Relaxed structures: P-3m1 La2O3(0001) on Fm-3m Be2C(111)

4 cells of La2O3(0001) on 7 of Be2C(111), with [1-210] along [2-31]; the film is strained by +3.1% and +3.1% in the plane and −4.1% along its normal. The learned potential PET-MAD placed the film on the substrate, for up to three pairs of terminations. DFT then relaxed up to 6 Å on each side of the interface, with the rest of the substrate held and the rest of the film rigid, and the same atoms of each slab alone.

The interface (112 Be, 56 C, 24 La and 36 O atoms), relaxed in r2SCAN+rVV10:
228
Lattice="-1.5291 7.9457 0 -6.1166 -5.2971 0 0 0 50.4" pbc="T T F"
Be -6.116 -1.764 7.066
Be -3.058 -1.764 7.066
Be -4.587 0.885 7.066
Be -1.529 0.885 7.066
Be -6.116 3.534 7.066
Be -3.058 3.534 7.066
Be -1.529 6.182 7.066
C -6.115 -3.531 7.539
C -4.586 -0.882 7.539
C -1.528 -0.882 7.539
C -6.115 1.767 7.539
C -3.057 1.767 7.539
C -4.586 4.415 7.539
C -1.528 4.415 7.539
Be -6.116 -5.296 8.161
Be -4.586 -2.647 8.161
Be -6.115 0.002 8.161
Be -3.057 0.001 8.161
Be -4.586 2.65 8.161
Be -1.528 2.65 8.161
Be -3.057 5.299 8.161
Be -6.115 -3.53 9.415
Be -4.586 -0.882 9.415
Be -1.528 -0.882 9.415
Be -6.115 1.767 9.415
Be -3.057 1.767 9.415
Be -4.586 4.415 9.415
Be -1.528 4.415 9.415
C -4.587 -2.648 10.052
C -6.116 0.001 10.052
C -3.058 0.001 10.052
C 0 0.001 10.052
C -4.587 2.649 10.052
C -1.529 2.649 10.052
C -3.058 5.298 10.052
Be -6.116 -1.765 10.661
Be -3.058 -1.765 10.661
Be -4.587 0.883 10.661
Be -1.529 0.883 10.661
Be -6.116 3.532 10.661
Be -3.058 3.532 10.661
Be -1.529 6.181 10.661
Be -4.587 -2.649 11.903
Be -6.117 0 11.903
Be -3.058 0 11.903
Be 0 0 11.903
Be -4.587 2.649 11.903
Be -1.529 2.649 11.903
Be -3.058 5.297 11.903
C -6.117 -1.766 12.527
C -3.058 -1.766 12.527
C -4.587 0.883 12.527
C -1.529 0.883 12.527
C -6.117 3.531 12.527
C -3.058 3.531 12.527
C -1.529 6.18 12.527
Be -6.117 -3.531 13.151
Be -4.587 -0.883 13.151
Be -1.529 -0.883 13.151
Be -6.117 1.766 13.151
Be -3.058 1.766 13.151
Be -4.587 4.414 13.151
Be -1.529 4.414 13.151
Be -6.117 -1.766 14.4
Be -3.058 -1.766 14.4
Be -4.587 0.883 14.4
Be -1.529 0.883 14.4
Be -6.117 3.531 14.4
Be -3.058 3.531 14.4
Be -1.529 6.18 14.4
C -6.117 -3.531 15.024
C -4.587 -0.883 15.024
C -1.529 -0.883 15.024
C -6.117 1.766 15.024
C -3.058 1.766 15.024
C -4.587 4.414 15.024
C -1.529 4.414 15.024
Be -4.587 -2.649 15.648
Be -6.117 0 15.648
Be -3.058 0 15.648
Be 0 0 15.648
Be -4.587 2.649 15.648
Be -1.529 2.649 15.648
Be -3.058 5.297 15.648
Be -6.117 -3.531 16.897
Be -4.587 -0.883 16.897
Be -1.529 -0.883 16.897
Be -6.117 1.766 16.897
Be -3.058 1.766 16.897
Be -4.587 4.414 16.897
Be -1.529 4.414 16.897
C -4.587 -2.649 17.521
C -6.117 0 17.521
C -3.058 0 17.521
C 0 0 17.521
C -4.587 2.649 17.521
C -1.529 2.649 17.521
C -3.058 5.297 17.521
Be -6.117 -1.766 18.145
Be -3.058 -1.766 18.145
Be -4.587 0.883 18.145
Be -1.529 0.883 18.145
Be -6.117 3.531 18.145
Be -3.058 3.531 18.145
Be -1.529 6.18 18.145
Be -4.587 -2.649 19.394
Be -6.117 0 19.394
Be -3.058 0 19.394
Be 0 0 19.394
Be -4.587 2.649 19.394
Be -1.529 2.649 19.394
Be -3.058 5.297 19.394
C -6.117 -1.766 20.018
C -3.058 -1.766 20.018
C -4.587 0.883 20.018
C -1.529 0.883 20.018
C -6.117 3.531 20.018
C -3.058 3.531 20.018
C -1.529 6.18 20.018
Be -6.117 -3.531 20.643
Be -4.587 -0.883 20.643
Be -1.529 -0.883 20.643
Be -6.117 1.766 20.643
Be -3.058 1.766 20.643
Be -4.587 4.414 20.643
Be -1.529 4.414 20.643
Be -6.128 -1.753 21.895
Be -3.058 -1.766 21.88
Be -4.597 0.885 21.889
Be -1.513 0.887 21.895
Be -6.113 3.523 21.889
Be -3.063 3.515 21.894
Be -1.523 6.187 21.889
C -6.111 -3.531 22.52
C -4.593 -0.869 22.502
C -1.514 -0.885 22.503
C -6.117 1.766 22.532
C -3.061 1.761 22.52
C -4.596 4.403 22.503
C -1.532 4.419 22.52
Be -4.596 -2.632 23.098
Be -3.039 0 23.098
Be -1.529 2.648 23.15
Be -3.068 5.281 23.098
Be -6.141 0.037 23.157
Be -4.607 2.609 23.157
Be -7.601 2.651 23.157
Be -4.6 -0.827 24.35
Be -6.026 -3.574 24.439
Be -1.475 -0.9 24.35
Be -3.141 1.709 24.439
Be -4.63 4.376 24.351
Be -1.537 4.514 24.438
Be -6.116 1.765 24.649
C -4.572 -2.602 24.979
C -3.025 -0.036 24.979
C -1.529 2.648 25.044
C -3.106 5.287 24.979
C -6.141 -0.033 25.098
C -0.015 0.038 25.1
C -4.547 2.643 25.099
Be -3.058 -1.765 25.227
Be -6.111 -1.777 25.375
Be -1.541 0.884 25.376
Be -3.051 3.541 25.376
Be -4.577 0.608 25.859
Be -5.887 3.676 25.858
Be -1.772 6.307 25.859
O -4.515 0.304 27.444
O -5.656 3.882 27.444
O -2.066 6.403 27.445
La -3.061 -1.767 28.07
La -6.65 -0.467 28.157
La -0.136 0.691 28.158
La -3.923 2.417 28.159
O -1.532 2.646 28.528
O -4.977 -1.929 29.54
O -2.246 -0.029 29.543
O -6.116 1.764 29.519
O -3.492 4.601 29.542
La -4.529 -0.028 31.045
La -1.533 2.647 31.002
La -5.362 4.038 31.046
La -2.352 6.58 31.046
O -6.155 -4.391 31.576
O -6.89 -0.486 31.577
O -3.787 2.222 31.577
O -3.062 -1.768 31.791
O -4.591 -0.003 33.454
O -1.533 2.646 33.454
O -5.356 3.97 33.454
O -2.297 6.619 33.454
La -6.12 -4.416 34.062
La -3.062 -1.767 34.062
La -6.885 -0.443 34.062
La -3.827 2.206 34.062
O -5.354 -2.21 35.483
O -2.295 0.439 35.483
O -6.118 1.763 35.483
O -3.06 4.411 35.483
La -4.592 -0.001 36.903
La -1.534 2.647 36.903
La -5.356 3.972 36.903
La -2.298 6.62 36.903
O -6.12 -4.416 37.513
O -3.062 -1.767 37.513
O -6.885 -0.443 37.513
O -3.827 2.205 37.513
O -4.59 0 39.273
O -1.532 2.649 39.273
O -5.355 3.973 39.273
O -2.296 6.622 39.273
La -6.119 -4.42 39.897
La -3.061 -1.771 39.897
La -6.884 -0.447 39.897
La -3.826 2.202 39.897
O -5.356 -2.203 41.303
O -2.297 0.446 41.303
O -6.12 1.77 41.303
O -3.062 4.418 41.303
La -4.587 -0.01 42.775
La -1.529 2.638 42.775
La -5.352 3.962 42.775
La -2.294 6.611 42.775
O -6.118 -4.42 43.325
O -3.06 -1.771 43.325
O -6.883 -0.447 43.325
O -3.824 2.201 43.325

The strained slab of P-3m1 La2O3(0001) alone (24 La and 36 O atoms), relaxed in r2SCAN+rVV10:
60
Lattice="-1.5291 7.9457 0 -6.1166 -5.2971 0 0 0 30.24" pbc="T T F"
O -5.361 3.972 7.265
O -4.643 -0.011 7.728
O -1.525 2.692 7.717
O -2.274 6.583 7.723
La -6.023 -4.395 8.067
La -3.103 -1.869 8.069
La -3.902 2.286 8.068
La -6.893 -0.445 8.241
O -5.19 -2.416 9.47
O -6.041 2.02 9.472
O -3.33 4.36 9.47
O -2.3 0.443 9.701
La -4.514 0.015 10.928
La -1.565 2.567 10.929
La -2.357 6.685 10.928
La -5.362 3.971 10.971
O -6.89 -0.442 11.33
O -6.158 -4.423 11.6
O -3.057 -1.736 11.596
O -3.811 2.18 11.598
O -4.597 -0.002 13.349
O -1.538 2.646 13.349
O -5.361 3.971 13.349
O -2.303 6.619 13.349
La -6.126 -4.415 13.956
La -3.068 -1.767 13.956
La -6.891 -0.442 13.956
La -3.833 2.206 13.956
O -5.359 -2.21 15.378
O -2.301 0.439 15.378
O -6.124 1.763 15.378
O -3.066 4.412 15.378
La -4.598 -0.001 16.798
La -1.539 2.648 16.798
La -5.362 3.972 16.798
La -2.304 6.621 16.798
O -6.126 -4.416 17.407
O -3.068 -1.767 17.407
O -6.891 -0.443 17.407
O -3.832 2.206 17.407
O -4.596 0.001 19.168
O -1.538 2.649 19.168
O -5.36 3.973 19.168
O -2.302 6.622 19.168
La -6.125 -4.419 19.792
La -3.067 -1.771 19.792
La -6.89 -0.446 19.792
La -3.831 2.202 19.792
O -5.362 -2.202 21.198
O -2.303 0.446 21.198
O -6.126 1.77 21.198
O -3.068 4.419 21.198
La -4.593 -0.01 22.67
La -1.535 2.639 22.67
La -5.358 3.963 22.67
La -2.299 6.612 22.67
O -6.124 -4.42 23.22
O -3.065 -1.771 23.22
O -6.888 -0.447 23.22
O -3.83 2.202 23.22
